Relaxed crystal structures

CaCu4Si3 (P4/mmm), relaxed in r2SCAN:
{"group": "P4/mmm", "cell": {"a": 4.01, "c": 7.513}, "sites": [["Ca", "1a", 0, 0, 0], ["Cu", "4i", 0, 0.5, 0.326], ["Si", "1b", 0, 0, 0.5], ["Si", "2h", 0.5, 0.5, 0.1559]]}

Ir4Si3As (Pm), relaxed in r2SCAN:
{"group": "Pm", "cell": {"a": 5.503, "b": 3.479, "c": 6.139, "beta": 89.78}, "sites": [["Ir", "1a", 0.005, 0, 0.198], ["Ir", "1a", 0.5076, 0, 0.2868], ["Ir", "1b", 0.0182, 0.5, 0.7984], ["Ir", "1b", 0.5237, 0.5, 0.7041], ["As", "1a", 0.1893, 0, 0.5703], ["Si", "1a", 0.6913, 0, 0.922], ["Si", "1b", 0.8193, 0.5, 0.4133], ["Si", "1b", 0.3346, 0.5, 0.0681]]}

Ir4Si3As (Cmc21), relaxed in r2SCAN:
{"group": "Cmc2_1", "cell": {"a": 6.913, "b": 12.304, "c": 5.518}, "sites": [["Ir", "4a", 0, 0.2259, 0], ["Ir", "4a", 0, 0.2696, 0.4961], ["Ir", "8b", 0.2306, 0.4768, 0.5131], ["Si", "4a", 0, 0.4056, 0.1853], ["Si", "8b", 0.244, 0.3369, 0.8193], ["As", "4a", 0, 0.0832, 0.681]]}

Rh4Si3As (Cmc21), relaxed in r2SCAN:
{"group": "Cmc2_1", "cell": {"a": 6.671, "b": 12.417, "c": 5.502}, "sites": [["Rh", "4a", 0, 0.2257, 0.0039], ["Rh", "4a", 0, 0.272, 0.5], ["Rh", "8b", 0.232, 0.4756, 0.5039], ["Si", "4a", 0, 0.4044, 0.1838], ["Si", "8b", 0.2452, 0.3396, 0.8154], ["As", "4a", 0, 0.0864, 0.6839]]}

Os4AlSi3 (R3), relaxed in r2SCAN:
{"group": "R3", "cell": {"a": 6.681, "c": 8.349}, "sites": [["Os", "3a", 0, 0, 0.127], ["Os", "9b", 0.3389, 0.4173, 0.2794], ["Al", "3a", 0, 0, 0.835], ["Si", "9b", 0.9522, 0.2304, 0.3792]]}

Os4AlSi3 (P4/mmm), relaxed in PBEsol:
{"group": "P4/mmm", "cell": {"a": 2.942, "c": 11.829}, "sites": [["Os", "2g", 0, 0, 0.133], ["Os", "2g", 0, 0, 0.377], ["Al", "1c", 0.5, 0.5, 0], ["Si", "1d", 0.5, 0.5, 0.5], ["Si", "2h", 0.5, 0.5, 0.2479]]}

Os4GeSi3 (P4/mmm), relaxed in PBEsol:
{"group": "P4/mmm", "cell": {"a": 2.953, "c": 11.861}, "sites": [["Os", "2g", 0, 0, 0.1317], ["Os", "2g", 0, 0, 0.3768], ["Ge", "1c", 0.5, 0.5, 0], ["Si", "1d", 0.5, 0.5, 0.5], ["Si", "2h", 0.5, 0.5, 0.2528]]}

Os4AlSi3 (Im-3m), relaxed in PBEsol:
{"group": "Im-3m", "cell": {"a": 5.887}, "sites": [["Os", "8c", 0.25, 0.25, 0.25], ["Al", "2a", 0, 0, 0], ["Si", "6b", 0, 0.5, 0.5]]}

Os4GaSi3 (P4/mmm), relaxed in PBEsol:
{"group": "P4/mmm", "cell": {"a": 2.944, "c": 11.896}, "sites": [["Os", "2g", 0, 0, 0.135], ["Os", "2g", 0, 0, 0.378], ["Ga", "1c", 0.5, 0.5, 0], ["Si", "1d", 0.5, 0.5, 0.5], ["Si", "2h", 0.5, 0.5, 0.25]]}

Os4AlSi3 (P4/mmm), relaxed in PBEsol:
{"group": "P4/mmm", "cell": {"a": 2.943, "c": 23.664}, "sites": [["Os", "1a", 0, 0, 0], ["Os", "2g", 0, 0, 0.1313], ["Os", "2g", 0, 0, 0.2535], ["Os", "2g", 0, 0, 0.3766], ["Os", "1b", 0, 0, 0.5], ["Al", "2h", 0.5, 0.5, 0.063], ["Si", "2h", 0.5, 0.5, 0.1877], ["Si", "2h", 0.5, 0.5, 0.3135], ["Si", "2h", 0.5, 0.5, 0.4379]]}

Os4AlSi3 (P4/mmm), relaxed in r2SCAN:
{"group": "P4/mmm", "cell": {"a": 2.944, "c": 11.829}, "sites": [["Os", "2g", 0, 0, 0.133], ["Os", "2g", 0, 0, 0.377], ["Al", "1c", 0.5, 0.5, 0], ["Si", "1d", 0.5, 0.5, 0.5], ["Si", "2h", 0.5, 0.5, 0.2476]]}
